Relaxed surfaces of Sc4MgS7 (Cm)

Miller indices refer to the conventional cell with roughly a = 12.0 Å, b = 3.6 Å, c = 10.9 Å, beta = 105.3°. A slab's termination, or an adsorbate's site, needn't be the most stable one. Unless it was free, the lattice is the bulk crystal's, which may come from another functional.

A (101) slab (3 Mg, 21 S and 12 Sc atoms), relaxed in r2SCAN+rVV10 with the first 12 atoms held:
36
Lattice="3.5756 0 0 0 18.1602 0 0 0 24.8522" pbc="T T F"
S 1.788 17.07 10.958
S 0 2.202 11.221
S 0 5.566 11.788
Sc 1.788 7.404 12.169
Sc 1.788 3.571 12.413
Sc 1.788 14.629 12.441
S 0 9.099 12.543
Sc 0 18.146 12.452
Mg 1.788 10.908 12.699
S 0 12.703 13.119
S 0 15.969 13.686
S 1.788 1.129 13.894
S 0 11.786 7.622
S 1.788 15.508 7.635
S 1.788 0.751 8.234
S 1.788 4.309 8.584
Sc 0 2.414 8.729
Sc 1.788 13.242 8.735
Sc 0 16.666 8.943
Mg 0 5.969 9.28
Sc 0 9.961 9.294
S 1.788 7.915 9.4
S 1.788 11.26 10.375
S 0 14.375 10.366
S 0 3.793 14.476
S 1.788 6.871 14.49
Sc 0 8.248 15.481
S 1.788 10.324 15.535
Sc 0 12.298 15.599
Sc 0 1.4 16.021
Sc 1.788 4.888 16.136
Mg 0 16.021 16.163
S 1.788 13.847 16.311
S 1.788 17.59 16.732
S 0 6.443 17.171
S 1.788 2.703 17.256

A (010) slab (6 Mg, 42 S and 24 Sc atoms), relaxed in r2SCAN+rVV10 with the first 24 atoms held:
72
Lattice="10.995 0 0 2.9875 11.5882 0 0 0 23.839" pbc="T T F"
Sc 10.973 0.049 11.026
S 2.441 0.488 11.026
Sc 6.574 1.328 11.026
S 4.595 3.009 11.026
Sc 9.681 3.586 11.026
S 1.512 4.004 11.026
S 7.001 5.752 11.026
S 12.341 7.68 11.026
Sc 4.173 8.096 11.026
S 9.24 8.588 11.026
Mg 7.202 10.272 11.026
S 11.469 11.171 11.026
S 10.848 1.886 12.813
Sc 2.679 2.301 12.813
S 7.746 2.794 12.813
Mg 5.708 4.478 12.813
S 9.975 5.377 12.813
Sc 12.467 5.843 12.813
S 3.935 6.282 12.813
Sc 8.068 7.122 12.813
S 6.089 8.803 12.813
Sc 11.175 9.38 12.813
S 3.006 9.798 12.813
S 8.495 11.546 12.813
S 4.823 10.319 6.431
S 11.491 11.496 6.969
S 7.601 5.278 7.287
S 1.263 4.103 7.396
S 12.452 7.906 7.364
S 9.085 8.638 7.408
Sc 13.865 11.462 7.502
Sc 6.612 1.425 7.645
S 4.554 2.717 7.551
Mg 7.064 10.02 7.588
Sc 3.901 8.264 7.67
Sc 9.732 3.98 7.773
Sc 10.906 9.579 8.947
S 10.972 1.796 9.047
Mg 5.844 4.426 9.036
Sc 12.501 6.011 8.977
Sc 8.087 7.049 9.045
S 4 6.215 9.099
S 8.667 11.376 9.132
Sc 2.613 2.596 9.262
S 7.863 2.728 9.299
S 6.04 8.684 9.311
S 2.911 9.844 9.316
S 10.073 5.56 9.517
S 11.567 11.354 14.322
S 4.546 2.89 14.528
S 1.417 4.05 14.523
S 9.357 8.522 14.54
Sc 4.107 8.39 14.577
S 2.506 0.421 14.74
S 7.173 5.582 14.707
Sc 6.594 1.255 14.794
S 12.466 7.59 14.792
Mg 7.338 10.22 14.803
Sc 11.008 0.217 14.862
Sc 9.413 3.785 14.892
Sc 11.225 9.774 16.066
Sc 2.407 2.47 16.169
Sc 8.106 7.219 16.194
Mg 5.57 4.226 16.251
Sc 12.371 5.668 16.337
S 6.048 8.511 16.288
S 7.591 2.844 16.431
S 2.757 9.897 16.443
S 10.958 2.112 16.475
S 9.095 11.072 16.552
S 9.997 5.702 16.87
S 3.33 4.525 17.408

A (001) slab (1 Mg, 7 S and 4 Sc atoms), relaxed in r2SCAN+rVV10 with the first 3 atoms held:
12
Lattice="3.5756 0 0 -1.7878 5.9835 0 0 0 24.0336" pbc="T T F"
Sc 0 3.086 11.8
S 1.788 4.901 12.022
S 1.788 1.923 13.478
S 0 1.062 7.339
Sc 1.788 2.527 8.111
S 0 4.237 8.881
Sc 1.788 5.839 9.729
S 1.788 1.588 10.374
Mg 0 0.3 14.52
S 0 4.666 15.079
Sc 1.788 3.003 15.771
S 0 1.572 16.652

A (31-1) slab (4 Mg, 28 S and 16 Sc atoms), relaxed in r2SCAN+rVV10 with the first 22 atoms held:
48
Lattice="8.0355 0 0 3.605 10.6792 0 0 0 24.6256" pbc="T T F"
Sc 7.947 2.381 10.241
S 5.887 4.097 10.664
S 5.743 0.863 10.786
Mg 3.428 4.822 10.804
Sc 3.231 0.378 10.974
S 9.111 5.776 11.023
Sc 6.732 6.486 11.236
S 4.341 10.492 11.183
S 4.263 7.267 11.365
Sc 10.175 8.976 11.73
S 7.635 8.824 11.867
S 8.105 2.8 12.759
Sc 5.56 2.588 12.896
S 3.501 4.304 13.318
S 3.357 1.07 13.441
Mg 9.077 5.029 13.458
Sc 0.844 0.585 13.628
S 6.724 5.983 13.677
S 6.385 0.02 13.838
Sc 4.345 6.693 13.891
S 9.912 7.474 14.019
Sc 7.788 9.184 14.384
S 4.846 2.31 7.185
Sc 2.436 2.458 7.977
S 8.196 3.872 8.019
S 8.216 0.678 8.14
Mg 5.696 4.475 8.193
S 3.24 5.077 8.191
Sc 5.702 0.305 8.354
Sc 9.071 6.15 8.643
S 6.787 10.435 8.559
S 6.541 6.976 8.691
S 10.157 8.578 9.003
Sc 4.673 8.998 9.165
S 2.427 2.626 10.399
S 5.255 9.002 14.237
Sc 3.056 2.629 15.451
S 5.614 3.019 15.646
Mg 6.802 5.322 16.031
S 0.902 1.136 16.072
S 9.325 4.592 16.069
Sc 6.404 0.644 16.248
S 4.461 6.552 16.436
S 3.908 0.211 16.476
Sc 10.004 7.065 16.466
S 7.555 7.704 16.635
Sc 5.261 9.189 16.65
S 10.862 9.274 17.447
